Relaxed structures from a DFT study of Ta at the Σ3 (111)[1-10] symmetric tilt grain boundary in bcc Mo

They can include metastable forms and reference structures, such as a clean host or a free molecule. Learned potentials proposed many of the starting structures, and made any amorphous part.

A periodic cell (Mo119Ta), relaxed in r2SCAN with the first 20 atoms held:
120
Lattice="8.9117 0 0 4.4559 7.7178 0 0 0 27.8113" pbc="T T T"
Mo 3.343 1.931 0.007
Mo 7.799 1.931 0.007
Mo 5.571 5.79 0.007
Mo 10.027 5.79 0.007
Mo 1.059 0.777 1.217
Mo 5.514 0.777 1.217
Mo 3.287 4.636 1.217
Mo 7.742 4.636 1.217
Mo 5.517 3.34 1.918
Mo 9.973 3.34 1.918
Mo 7.745 7.199 1.918
Mo 12.201 7.199 1.918
Mo 5.622 3.091 25.906
Mo 10.078 3.091 25.906
Mo 7.85 6.95 25.906
Mo 12.306 6.95 25.906
Mo 1.17 0.511 26.603
Mo 5.626 0.511 26.603
Mo 3.398 4.37 26.603
Mo 7.854 4.37 26.603
Mo 3.286 2.062 2.857
Mo 7.741 2.062 2.857
Mo 5.514 5.921 2.857
Mo 9.969 5.921 2.857
Mo 1.062 0.767 3.787
Mo 5.518 0.767 3.787
Mo 3.29 4.626 3.787
Mo 7.746 4.626 3.788
Mo 5.515 3.345 4.678
Mo 9.971 3.345 4.678
Mo 7.743 7.204 4.678
Mo 12.199 7.204 4.679
Mo 3.287 2.055 5.577
Mo 7.743 2.055 5.578
Mo 5.515 5.913 5.578
Mo 9.971 5.913 5.578
Mo 1.061 0.768 6.501
Mo 5.516 0.768 6.501
Mo 3.288 4.625 6.5
Mo 7.744 4.626 6.5
Mo 5.517 3.339 7.402
Mo 9.973 3.339 7.403
Mo 7.745 7.199 7.402
Mo 12.201 7.198 7.401
Mo 3.289 2.054 8.328
Mo 7.746 2.054 8.323
Mo 5.517 5.913 8.323
Mo 9.974 5.912 8.323
Mo 1.059 0.763 9.223
Mo 5.52 0.763 9.222
Mo 3.289 4.625 9.224
Mo 7.745 4.623 9.226
Mo 5.523 3.329 10.115
Mo 9.974 3.329 10.117
Mo 7.749 7.184 10.113
Mo 12.203 7.189 10.118
Mo 3.292 2.046 11.038
Mo 7.748 2.045 11.044
Mo 5.513 5.908 11.042
Mo 9.981 5.907 11.042
Mo 1.068 0.751 11.982
Mo 5.521 0.751 11.983
Mo 3.295 4.61 11.978
Mo 7.752 4.604 11.982
Mo 5.534 3.338 12.693
Mo 9.97 3.333 12.7
Mo 7.748 7.155 12.681
Mo 12.205 7.186 12.693
Ta 3.342 1.927 13.913
Mo 7.798 1.917 13.912
Mo 5.561 5.793 13.914
Mo 10.035 5.792 13.913
Mo 5.638 3.107 15.13
Mo 10.05 3.113 15.138
Mo 7.849 6.949 15.12
Mo 12.304 6.959 15.128
Mo 1.163 0.533 15.842
Mo 5.619 0.531 15.846
Mo 3.39 4.389 15.838
Mo 7.843 4.394 15.841
Mo 3.393 1.811 16.785
Mo 7.848 1.804 16.781
Mo 5.619 5.672 16.779
Mo 10.08 5.673 16.78
Mo 5.622 3.102 17.708
Mo 10.073 3.102 17.709
Mo 7.847 6.956 17.705
Mo 12.305 6.957 17.704
Mo 1.165 0.519 18.599
Mo 5.626 0.519 18.599
Mo 3.395 4.382 18.6
Mo 7.851 4.379 18.596
Mo 3.395 1.807 19.494
Mo 7.851 1.807 19.498
Mo 5.624 5.667 19.498
Mo 10.079 5.667 19.498
Mo 5.623 3.091 20.42
Mo 10.079 3.091 20.42
Mo 7.851 6.95 20.419
Mo 12.307 6.951 20.421
Mo 1.169 0.517 21.321
Mo 5.623 0.517 21.321
Mo 3.396 4.374 21.321
Mo 7.852 4.375 21.322
Mo 3.397 1.798 22.245
Mo 7.853 1.798 22.244
Mo 5.625 5.657 22.244
Mo 10.081 5.657 22.244
Mo 5.626 3.084 23.145
Mo 10.082 3.084 23.145
Mo 7.854 6.943 23.145
Mo 12.31 6.943 23.143
Mo 1.167 0.518 24.036
Mo 5.624 0.518 24.036
Mo 3.396 4.378 24.035
Mo 7.851 4.378 24.034
Mo 3.399 1.794 24.965
Mo 7.854 1.794 24.965
Mo 5.627 5.654 24.965
Mo 10.082 5.653 24.965

A periodic cell (Mo119Ta), relaxed in r2SCAN with the first 20 atoms held:
120
Lattice="8.9117 0 0 4.4559 7.7178 0 0 0 27.8113" pbc="T T T"
Mo 3.343 1.931 0.007
Mo 7.799 1.931 0.007
Mo 5.571 5.79 0.007
Mo 10.027 5.79 0.007
Mo 1.059 0.777 1.217
Mo 5.514 0.777 1.217
Mo 3.287 4.636 1.217
Mo 7.742 4.636 1.217
Mo 5.517 3.34 1.918
Mo 9.973 3.34 1.918
Mo 7.745 7.199 1.918
Mo 12.201 7.199 1.918
Mo 5.622 3.091 25.906
Mo 10.078 3.091 25.906
Mo 7.85 6.95 25.906
Mo 12.306 6.95 25.906
Mo 1.17 0.511 26.603
Mo 5.626 0.511 26.603
Mo 3.398 4.37 26.603
Mo 7.854 4.37 26.603
Mo 3.285 2.065 2.858
Mo 7.74 2.065 2.858
Mo 5.513 5.923 2.858
Mo 9.968 5.923 2.858
Mo 1.061 0.772 3.789
Mo 5.516 0.772 3.789
Mo 3.288 4.631 3.789
Mo 7.745 4.631 3.789
Mo 5.513 3.352 4.68
Mo 9.969 3.352 4.679
Mo 7.741 7.211 4.679
Mo 12.197 7.211 4.679
Mo 3.285 2.063 5.58
Mo 7.739 2.063 5.579
Mo 5.512 5.922 5.58
Mo 9.968 5.922 5.582
Mo 1.057 0.778 6.501
Mo 5.513 0.778 6.502
Mo 3.284 4.637 6.502
Mo 7.741 4.637 6.502
Mo 5.513 3.352 7.408
Mo 9.968 3.351 7.404
Mo 7.739 7.211 7.406
Mo 12.197 7.211 7.406
Mo 3.286 2.069 8.326
Mo 7.738 2.069 8.326
Mo 5.512 5.925 8.326
Mo 9.968 5.928 8.328
Mo 1.055 0.78 9.226
Mo 5.51 0.777 9.23
Mo 3.279 4.642 9.23
Mo 7.742 4.643 9.23
Mo 5.514 3.345 10.128
Mo 9.97 3.349 10.114
Mo 7.745 7.202 10.121
Mo 12.194 7.202 10.119
Mo 3.29 2.07 11.044
Mo 7.731 2.072 11.042
Mo 5.512 5.919 11.043
Mo 9.967 5.93 11.072
Mo 1.061 0.769 11.956
Mo 5.516 0.763 12.006
Mo 3.28 4.633 12.002
Mo 7.752 4.634 12.002
Mo 5.512 3.349 12.692
Mo 9.966 3.317 12.669
Mo 7.709 7.223 12.697
Mo 12.226 7.226 12.685
Mo 3.348 1.941 13.911
Mo 7.79 1.938 13.911
Mo 5.566 5.769 13.906
Mo 10.032 5.776 13.956
Mo 5.628 3.078 15.116
Mo 10.087 3.156 15.101
Mo 7.922 6.9 15.106
Mo 12.247 6.897 15.103
Ta 1.176 0.502 15.685
Mo 5.627 0.524 15.841
Mo 3.407 4.368 15.848
Mo 7.845 4.366 15.845
Mo 3.408 1.796 16.769
Mo 7.854 1.795 16.764
Mo 5.629 5.643 16.771
Mo 10.087 5.648 16.81
Mo 5.628 3.083 17.704
Mo 10.082 3.063 17.684
Mo 7.841 6.952 17.693
Mo 12.325 6.953 17.689
Mo 1.175 0.504 18.609
Mo 5.631 0.507 18.597
Mo 3.404 4.362 18.6
Mo 7.857 4.362 18.599
Mo 3.404 1.796 19.493
Mo 7.856 1.796 19.493
Mo 5.63 5.649 19.493
Mo 10.086 5.65 19.49
Mo 5.629 3.079 20.416
Mo 10.085 3.084 20.416
Mo 7.862 6.935 20.416
Mo 12.307 6.935 20.416
Mo 1.173 0.505 21.307
Mo 5.629 0.504 21.317
Mo 3.4 4.366 21.318
Mo 7.858 4.366 21.318
Mo 3.4 1.789 22.239
Mo 7.858 1.789 22.238
Mo 10.085 5.649 22.243
Mo 5.629 5.651 22.239
Mo 5.629 3.077 23.142
Mo 10.085 3.075 23.137
Mo 7.854 6.938 23.138
Mo 12.315 6.938 23.137
Mo 1.17 0.514 24.037
Mo 5.626 0.515 24.034
Mo 3.398 4.372 24.034
Mo 7.854 4.372 24.034
Mo 3.4 1.792 24.963
Mo 7.856 1.792 24.963
Mo 5.628 5.651 24.963
Mo 10.084 5.651 24.96

A periodic cell (Mo119Ta), relaxed in r2SCAN with the first 20 atoms held:
120
Lattice="8.9117 0 0 4.4559 7.7178 0 0 0 27.8113" pbc="T T T"
Mo 3.343 1.931 0.007
Mo 7.799 1.931 0.007
Mo 5.571 5.79 0.007
Mo 10.027 5.79 0.007
Mo 1.059 0.777 1.217
Mo 5.514 0.777 1.217
Mo 3.287 4.636 1.217
Mo 7.742 4.636 1.217
Mo 5.517 3.34 1.918
Mo 9.973 3.34 1.918
Mo 7.745 7.199 1.918
Mo 12.201 7.199 1.918
Mo 5.622 3.091 25.906
Mo 10.078 3.091 25.906
Mo 7.85 6.95 25.906
Mo 12.306 6.95 25.906
Mo 1.17 0.511 26.603
Mo 5.626 0.511 26.603
Mo 3.398 4.37 26.603
Mo 7.854 4.37 26.603
Mo 3.285 2.065 2.86
Mo 7.741 2.065 2.86
Mo 5.513 5.924 2.86
Mo 9.969 5.924 2.863
Mo 1.061 0.772 3.785
Mo 5.516 0.773 3.788
Mo 3.289 4.631 3.789
Mo 7.744 4.631 3.788
Mo 5.513 3.353 4.681
Mo 9.969 3.35 4.684
Mo 7.739 7.213 4.686
Mo 12.2 7.213 4.685
Mo 3.283 2.063 5.583
Mo 7.742 2.063 5.583
Mo 5.513 5.924 5.583
Mo 9.968 5.922 5.578
Mo 1.057 0.78 6.514
Mo 5.513 0.777 6.503
Mo 3.283 4.639 6.504
Mo 7.743 4.638 6.504
Mo 5.513 3.352 7.406
Mo 9.969 3.358 7.406
Mo 7.746 7.208 7.406
Mo 12.192 7.208 7.406
Mo 3.288 2.07 8.328
Mo 7.738 2.071 8.328
Mo 5.513 5.925 8.329
Mo 9.968 5.93 8.332
Mo 1.056 0.781 9.214
Mo 5.512 0.783 9.223
Mo 3.287 4.64 9.225
Mo 7.737 4.64 9.225
Mo 5.514 3.348 10.119
Mo 9.972 3.33 10.13
Mo 7.724 7.214 10.138
Mo 12.216 7.212 10.135
Mo 9.968 5.928 11.012
Mo 3.292 2.07 11.053
Mo 7.735 2.071 11.051
Mo 5.513 5.921 11.061
Mo 5.517 0.781 11.972
Mo 3.299 4.625 11.983
Mo 7.735 4.625 11.98
Ta 1.057 0.784 12.14
Mo 5.513 3.348 12.704
Mo 9.97 3.424 12.716
Mo 7.811 7.172 12.719
Mo 12.128 7.172 12.719
Mo 3.357 1.926 13.915
Mo 7.781 1.93 13.917
Mo 5.574 5.772 13.919
Mo 10.022 5.8 13.869
Mo 10.082 3.041 15.122
Mo 5.627 3.076 15.128
Mo 7.826 6.948 15.149
Mo 12.343 6.951 15.139
Mo 5.626 0.503 15.819
Mo 3.39 4.373 15.817
Mo 7.861 4.374 15.82
Mo 1.169 0.513 15.866
Mo 3.406 1.793 16.779
Mo 7.851 1.793 16.779
Mo 5.629 5.638 16.781
Mo 10.087 5.646 16.75
Mo 5.626 3.082 17.695
Mo 10.082 3.086 17.702
Mo 7.857 6.939 17.707
Mo 12.307 6.939 17.704
Mo 1.173 0.503 18.596
Mo 5.63 0.498 18.593
Mo 3.398 4.363 18.592
Mo 7.862 4.363 18.592
Mo 3.403 1.794 19.495
Mo 7.855 1.793 19.495
Mo 5.629 5.649 19.495
Mo 10.085 5.651 19.493
Mo 5.628 3.078 20.414
Mo 10.084 3.077 20.416
Mo 7.855 6.937 20.417
Mo 12.313 6.937 20.416
Mo 1.173 0.505 21.321
Mo 5.628 0.505 21.32
Mo 3.4 4.364 21.32
Mo 7.857 4.364 21.319
Mo 3.401 1.789 22.242
Mo 7.856 1.789 22.242
Mo 5.628 5.647 22.242
Mo 10.084 5.648 22.239
Mo 5.628 3.077 23.142
Mo 10.084 3.077 23.143
Mo 7.856 6.936 23.144
Mo 12.312 6.936 23.144
Mo 1.17 0.514 24.034
Mo 5.626 0.513 24.034
Mo 3.397 4.373 24.034
Mo 7.854 4.372 24.034
Mo 3.4 1.792 24.964
Mo 7.855 1.792 24.965
Mo 5.628 5.65 24.965
Mo 10.084 5.651 24.964

A periodic cell (Mo119Ta), relaxed in r2SCAN with the first 20 atoms held:
120
Lattice="8.9117 0 0 4.4559 7.7178 0 0 0 27.8113" pbc="T T T"
Mo 3.343 1.931 0.007
Mo 7.799 1.931 0.007
Mo 5.571 5.79 0.007
Mo 10.027 5.79 0.007
Mo 1.059 0.777 1.217
Mo 5.514 0.777 1.217
Mo 3.287 4.636 1.217
Mo 7.742 4.636 1.217
Mo 5.517 3.34 1.918
Mo 9.973 3.34 1.918
Mo 7.745 7.199 1.918
Mo 12.201 7.199 1.918
Mo 5.622 3.091 25.906
Mo 10.078 3.091 25.906
Mo 7.85 6.95 25.906
Mo 12.306 6.95 25.906
Mo 1.17 0.511 26.603
Mo 5.626 0.511 26.603
Mo 3.398 4.37 26.603
Mo 7.854 4.37 26.603
Mo 3.284 2.065 2.856
Mo 7.74 2.065 2.857
Mo 5.512 5.923 2.857
Mo 9.968 5.923 2.857
Mo 1.062 0.773 3.79
Mo 5.515 0.773 3.79
Mo 3.289 4.63 3.79
Mo 7.744 4.631 3.789
Mo 5.513 3.352 4.68
Mo 9.969 3.351 4.681
Mo 7.741 7.212 4.68
Mo 12.197 7.211 4.678
Mo 3.284 2.063 5.586
Mo 7.74 2.061 5.581
Mo 5.512 5.923 5.581
Mo 9.969 5.923 5.581
Mo 1.055 0.777 6.5
Mo 5.515 0.777 6.5
Mo 3.285 4.639 6.5
Mo 7.741 4.636 6.505
Mo 5.518 3.354 7.406
Mo 9.964 3.354 7.406
Mo 7.741 7.205 7.407
Mo 12.197 7.209 7.406
Mo 3.285 2.067 8.312
Mo 7.74 2.062 8.324
Mo 5.509 5.929 8.324
Mo 9.972 5.93 8.324
Mo 1.057 0.78 9.23
Mo 5.512 0.78 9.23
Mo 3.284 4.638 9.231
Mo 7.74 4.638 9.237
Mo 5.531 3.355 10.118
Mo 9.954 3.355 10.117
Mo 7.743 7.184 10.121
Mo 12.199 7.203 10.118
Ta 3.286 2.063 11.076
Mo 7.741 2.069 11.06
Mo 5.514 5.926 11.058
Mo 9.967 5.926 11.059
Mo 1.042 0.76 12.006
Mo 5.536 0.76 12.006
Mo 7.745 4.629 12.012
Mo 3.289 4.651 12.006
Mo 5.516 3.35 12.703
Mo 9.967 3.351 12.7
Mo 7.742 7.201 12.707
Mo 12.197 7.207 12.688
Mo 3.342 1.924 13.946
Mo 7.797 1.929 13.938
Mo 5.569 5.785 13.93
Mo 10.024 5.785 13.932
Mo 5.63 3.078 15.127
Mo 10.077 3.079 15.126
Mo 7.854 6.934 15.131
Mo 12.309 6.939 15.114
Mo 1.166 0.512 15.837
Mo 5.625 0.512 15.838
Mo 3.396 4.374 15.833
Mo 7.851 4.373 15.844
Mo 3.4 1.792 16.77
Mo 7.856 1.79 16.776
Mo 5.626 5.65 16.773
Mo 10.085 5.649 16.774
Mo 5.624 3.083 17.703
Mo 10.081 3.083 17.703
Mo 7.852 6.943 17.705
Mo 12.308 6.943 17.701
Mo 1.173 0.504 18.594
Mo 5.628 0.504 18.594
Mo 3.4 4.363 18.594
Mo 7.856 4.363 18.595
Mo 3.399 1.794 19.497
Mo 7.856 1.793 19.496
Mo 5.627 5.652 19.496
Mo 10.084 5.652 19.495
Mo 5.627 3.079 20.417
Mo 10.083 3.079 20.416
Mo 7.855 6.938 20.417
Mo 12.311 6.938 20.416
Mo 1.171 0.505 21.321
Mo 5.627 0.505 21.321
Mo 3.399 4.365 21.321
Mo 7.855 4.365 21.321
Mo 3.4 1.79 22.241
Mo 7.856 1.79 22.241
Mo 5.627 5.648 22.241
Mo 10.083 5.648 22.241
Mo 5.627 3.077 23.144
Mo 10.083 3.078 23.144
Mo 7.856 6.937 23.144
Mo 12.311 6.936 23.144
Mo 1.169 0.514 24.033
Mo 5.625 0.514 24.033
Mo 3.397 4.373 24.033
Mo 7.853 4.373 24.034
Mo 3.399 1.792 24.966
Mo 7.855 1.792 24.965
Mo 5.627 5.651 24.965
Mo 10.083 5.651 24.965

A periodic cell (Mo119Ta), relaxed in r2SCAN with the first 20 atoms held:
120
Lattice="8.9117 0 0 4.4559 7.7178 0 0 0 27.8113" pbc="T T T"
Mo 3.343 1.931 0.007
Mo 7.799 1.931 0.007
Mo 5.571 5.79 0.007
Mo 10.027 5.79 0.007
Mo 1.059 0.777 1.217
Mo 5.514 0.777 1.217
Mo 3.287 4.636 1.217
Mo 7.742 4.636 1.217
Mo 5.517 3.34 1.918
Mo 9.973 3.34 1.918
Mo 7.745 7.199 1.918
Mo 12.201 7.199 1.918
Mo 5.622 3.091 25.906
Mo 10.078 3.091 25.906
Mo 7.85 6.95 25.906
Mo 12.306 6.95 25.906
Mo 1.17 0.511 26.603
Mo 5.626 0.511 26.603
Mo 3.398 4.37 26.603
Mo 7.854 4.37 26.603
Mo 3.284 2.064 2.857
Mo 7.74 2.064 2.857
Mo 5.512 5.923 2.857
Mo 9.968 5.923 2.857
Mo 1.06 0.771 3.789
Mo 5.516 0.771 3.789
Mo 3.288 4.63 3.789
Mo 7.744 4.63 3.789
Mo 5.513 3.351 4.679
Mo 9.968 3.351 4.679
Mo 7.74 7.21 4.679
Mo 12.196 7.21 4.679
Mo 3.284 2.062 5.581
Mo 7.739 2.062 5.58
Mo 5.512 5.921 5.58
Mo 9.967 5.921 5.58
Mo 1.056 0.777 6.501
Mo 5.512 0.776 6.501
Mo 3.284 4.636 6.501
Mo 7.74 4.636 6.501
Mo 5.511 3.35 7.405
Mo 9.968 3.35 7.405
Mo 7.739 7.209 7.406
Mo 12.195 7.209 7.406
Mo 3.283 2.066 8.325
Mo 7.739 2.066 8.325
Mo 5.511 5.926 8.326
Mo 9.967 5.926 8.326
Mo 1.054 0.78 9.229
Mo 5.51 0.78 9.229
Mo 3.281 4.638 9.228
Mo 7.738 4.638 9.228
Mo 5.512 3.343 10.119
Mo 9.969 3.343 10.118
Mo 7.74 7.203 10.12
Mo 12.196 7.202 10.122
Mo 7.737 2.064 11.05
Mo 5.509 5.925 11.047
Mo 9.967 5.926 11.048
Mo 3.283 2.066 11.052
Mo 1.057 0.767 11.987
Mo 5.516 0.767 11.989
Mo 3.286 4.628 11.984
Mo 7.743 4.626 11.979
Mo 5.513 3.35 12.692
Mo 9.965 3.349 12.69
Mo 7.738 7.201 12.693
Mo 12.195 7.204 12.705
Mo 3.339 1.931 13.88
Mo 7.796 1.928 13.898
Mo 5.57 5.785 13.891
Mo 10.023 5.785 13.894
Mo 5.631 3.082 15.117
Mo 10.079 3.083 15.114
Mo 7.856 6.935 15.12
Mo 12.311 6.938 15.132
Mo 1.151 0.504 15.816
Mo 5.643 0.504 15.817
Mo 3.397 4.396 15.818
Mo 7.853 4.374 15.812
Ta 3.4 1.796 16.747
Mo 7.857 1.794 16.764
Mo 5.63 5.65 16.764
Mo 10.084 5.65 16.764
Mo 5.643 3.094 17.704
Mo 10.065 3.094 17.703
Mo 7.854 6.924 17.705
Mo 12.309 6.945 17.705
Mo 1.174 0.506 18.593
Mo 5.628 0.506 18.593
Mo 3.401 4.365 18.592
Mo 7.857 4.365 18.586
Mo 3.4 1.795 19.511
Mo 7.857 1.79 19.497
Mo 5.624 5.656 19.497
Mo 10.089 5.656 19.497
Mo 5.632 3.083 20.416
Mo 10.079 3.083 20.416
Mo 7.856 6.934 20.416
Mo 12.311 6.939 20.416
Mo 1.171 0.505 21.322
Mo 5.63 0.505 21.322
Mo 3.4 4.367 21.322
Mo 7.856 4.365 21.317
Mo 3.4 1.79 22.236
Mo 7.856 1.789 22.241
Mo 5.627 5.65 22.241
Mo 10.085 5.65 22.241
Mo 5.628 3.078 23.142
Mo 10.084 3.078 23.142
Mo 7.856 6.938 23.142
Mo 12.312 6.937 23.144
Mo 1.171 0.515 24.032
Mo 5.625 0.515 24.032
Mo 3.397 4.372 24.033
Mo 7.853 4.374 24.034
Mo 3.4 1.792 24.967
Mo 7.856 1.792 24.966
Mo 5.628 5.651 24.966
Mo 10.084 5.651 24.966

A periodic cell (Mo119Ta), relaxed in r2SCAN with the first 20 atoms held:
120
Lattice="8.9117 0 0 4.4559 7.7178 0 0 0 27.8113" pbc="T T T"
Mo 3.343 1.931 0.007
Mo 7.799 1.931 0.007
Mo 5.571 5.79 0.007
Mo 10.027 5.79 0.007
Mo 1.059 0.777 1.217
Mo 5.514 0.777 1.217
Mo 3.287 4.636 1.217
Mo 7.742 4.636 1.217
Mo 5.517 3.34 1.918
Mo 9.973 3.34 1.918
Mo 7.745 7.199 1.918
Mo 12.201 7.199 1.918
Mo 5.622 3.091 25.906
Mo 10.078 3.091 25.906
Mo 7.85 6.95 25.906
Mo 12.306 6.95 25.906
Mo 1.17 0.511 26.603
Mo 5.626 0.511 26.603
Mo 3.398 4.37 26.603
Mo 7.854 4.37 26.603
Mo 3.285 2.065 2.857
Mo 7.741 2.064 2.857
Mo 5.513 5.923 2.857
Mo 9.969 5.923 2.857
Mo 1.061 0.771 3.788
Mo 5.517 0.771 3.788
Mo 3.289 4.631 3.789
Mo 7.745 4.63 3.788
Mo 5.514 3.352 4.678
Mo 9.97 3.352 4.678
Mo 7.742 7.21 4.678
Mo 12.198 7.211 4.678
Mo 3.286 2.063 5.579
Mo 7.742 2.062 5.579
Mo 5.514 5.921 5.579
Mo 9.969 5.921 5.58
Mo 1.058 0.778 6.5
Mo 5.514 0.777 6.5
Mo 3.286 4.636 6.5
Mo 7.743 4.636 6.5
Mo 5.515 3.351 7.404
Mo 9.971 3.351 7.404
Mo 7.742 7.21 7.404
Mo 12.199 7.21 7.404
Mo 3.286 2.067 8.324
Mo 7.743 2.067 8.324
Mo 5.515 5.928 8.324
Mo 9.97 5.926 8.326
Mo 1.058 0.78 9.226
Mo 5.514 0.779 9.226
Mo 3.285 4.639 9.227
Mo 7.742 4.64 9.227
Mo 5.517 3.344 10.11
Mo 9.973 3.344 10.117
Mo 7.745 7.203 10.117
Mo 12.201 7.203 10.117
Mo 3.287 2.067 11.049
Mo 7.743 2.067 11.048
Mo 5.515 5.927 11.048
Mo 9.971 5.926 11.051
Mo 1.065 0.768 11.991
Mo 5.52 0.769 11.993
Mo 3.292 4.627 11.99
Mo 7.748 4.627 11.991
Mo 5.517 3.35 12.667
Mo 9.972 3.345 12.682
Mo 7.743 7.206 12.684
Mo 12.202 7.207 12.683
Mo 3.341 1.927 13.913
Mo 7.801 1.926 13.912
Mo 5.57 5.791 13.911
Mo 10.027 5.785 13.916
Mo 5.625 3.084 15.078
Mo 10.082 3.088 15.105
Mo 7.86 6.936 15.106
Mo 12.303 6.936 15.106
Mo 1.168 0.515 15.821
Mo 5.623 0.52 15.82
Mo 3.398 4.375 15.824
Mo 7.849 4.375 15.821
Mo 3.382 1.785 16.754
Mo 7.872 1.785 16.752
Mo 5.627 5.673 16.755
Mo 10.083 5.652 16.76
Ta 5.626 3.084 17.696
Mo 10.08 3.085 17.691
Mo 7.853 6.945 17.691
Mo 12.308 6.946 17.691
Mo 1.172 0.507 18.593
Mo 5.628 0.486 18.6
Mo 3.382 4.376 18.6
Mo 7.874 4.375 18.6
Mo 3.397 1.794 19.492
Mo 7.859 1.793 19.493
Mo 5.628 5.657 19.49
Mo 10.083 5.654 19.486
Mo 5.627 3.081 20.438
Mo 10.083 3.076 20.419
Mo 7.85 6.942 20.419
Mo 12.315 6.942 20.419
Mo 1.172 0.506 21.32
Mo 5.627 0.502 21.319
Mo 3.396 4.368 21.319
Mo 7.859 4.369 21.319
Mo 3.397 1.789 22.243
Mo 7.858 1.789 22.243
Mo 10.083 5.649 22.238
Mo 5.628 5.653 22.243
Mo 5.628 3.078 23.136
Mo 10.083 3.078 23.142
Mo 7.855 6.937 23.141
Mo 12.312 6.937 23.141
Mo 1.169 0.514 24.034
Mo 5.625 0.515 24.034
Mo 3.397 4.373 24.034
Mo 7.853 4.373 24.034
Mo 3.4 1.793 24.962
Mo 7.855 1.793 24.962
Mo 5.627 5.65 24.962
Mo 10.083 5.651 24.963

A periodic cell (Mo119Ta), relaxed in r2SCAN with the first 20 atoms held:
120
Lattice="8.9117 0 0 4.4559 7.7178 0 0 0 27.8113" pbc="T T T"
Mo 3.343 1.931 0.007
Mo 7.799 1.931 0.007
Mo 5.571 5.79 0.007
Mo 10.027 5.79 0.007
Mo 1.059 0.777 1.217
Mo 5.514 0.777 1.217
Mo 3.287 4.636 1.217
Mo 7.742 4.636 1.217
Mo 5.517 3.34 1.918
Mo 9.973 3.34 1.918
Mo 7.745 7.199 1.918
Mo 12.201 7.199 1.918
Mo 5.622 3.091 25.906
Mo 10.078 3.091 25.906
Mo 7.85 6.95 25.906
Mo 12.306 6.95 25.906
Mo 1.17 0.511 26.603
Mo 5.626 0.511 26.603
Mo 3.398 4.37 26.603
Mo 7.854 4.37 26.603
Mo 3.285 2.063 2.855
Mo 7.74 2.063 2.854
Mo 5.512 5.922 2.854
Mo 9.968 5.922 2.856
Mo 1.06 0.769 3.788
Mo 5.516 0.769 3.788
Mo 3.288 4.628 3.788
Mo 7.744 4.628 3.788
Mo 5.513 3.349 4.675
Mo 9.969 3.349 4.675
Mo 7.741 7.207 4.675
Mo 12.197 7.207 4.675
Mo 3.285 2.059 5.579
Mo 7.739 2.059 5.578
Mo 5.512 5.916 5.579
Mo 9.968 5.917 5.578
Mo 1.057 0.773 6.497
Mo 5.512 0.772 6.497
Mo 3.285 4.631 6.498
Mo 7.74 4.631 6.498
Mo 5.512 3.345 7.406
Mo 9.968 3.344 7.402
Mo 7.74 7.205 7.402
Mo 12.197 7.205 7.402
Mo 3.284 2.061 8.32
Mo 7.74 2.061 8.32
Mo 5.512 5.92 8.319
Mo 9.968 5.92 8.324
Mo 1.055 0.771 9.226
Mo 5.511 0.768 9.225
Mo 3.279 4.634 9.225
Mo 7.742 4.634 9.225
Mo 5.514 3.336 10.109
Mo 9.969 3.328 10.11
Mo 7.735 7.199 10.11
Mo 12.205 7.2 10.109
Mo 3.283 2.057 11.049
Mo 7.74 2.057 11.048
Mo 9.968 5.915 11.049
Mo 5.512 5.914 11.052
Mo 5.515 0.735 11.964
Mo 1.059 0.761 11.975
Mo 3.268 4.632 11.965
Mo 7.762 4.632 11.966
Ta 5.512 3.333 12.745
Mo 9.967 3.337 12.698
Mo 7.74 7.199 12.701
Mo 12.196 7.2 12.699
Mo 3.317 1.918 13.908
Mo 7.813 1.921 13.905
Mo 5.568 5.83 13.92
Mo 10.024 5.79 13.911
Mo 10.082 3.098 15.131
Mo 7.862 6.949 15.131
Mo 12.306 6.951 15.13
Mo 5.632 3.086 15.208
Mo 1.17 0.526 15.829
Mo 5.626 0.515 15.835
Mo 3.395 4.384 15.823
Mo 7.859 4.386 15.829
Mo 3.395 1.799 16.777
Mo 7.867 1.797 16.78
Mo 5.63 5.667 16.776
Mo 10.087 5.661 16.774
Mo 5.627 3.094 17.717
Mo 10.084 3.094 17.703
Mo 12.311 6.949 17.703
Mo 7.855 6.951 17.704
Mo 1.176 0.512 18.598
Mo 5.631 0.512 18.597
Mo 3.402 4.372 18.597
Mo 7.86 4.372 18.597
Mo 3.402 1.801 19.497
Mo 7.858 1.801 19.497
Mo 5.63 5.66 19.498
Mo 10.086 5.66 19.497
Mo 5.629 3.085 20.426
Mo 10.085 3.086 20.418
Mo 7.857 6.945 20.418
Mo 12.313 6.945 20.418
Mo 1.173 0.512 21.321
Mo 5.629 0.511 21.322
Mo 3.4 4.37 21.321
Mo 7.858 4.37 21.322
Mo 3.4 1.794 22.244
Mo 7.858 1.794 22.244
Mo 5.629 5.655 22.244
Mo 10.085 5.653 22.243
Mo 5.629 3.081 23.142
Mo 10.085 3.081 23.144
Mo 7.857 6.94 23.144
Mo 12.313 6.939 23.144
Mo 1.17 0.517 24.035
Mo 5.626 0.517 24.035
Mo 3.398 4.375 24.035
Mo 7.854 4.375 24.035
Mo 3.4 1.793 24.965
Mo 7.856 1.793 24.964
Mo 5.628 5.652 24.965
Mo 10.084 5.652 24.966
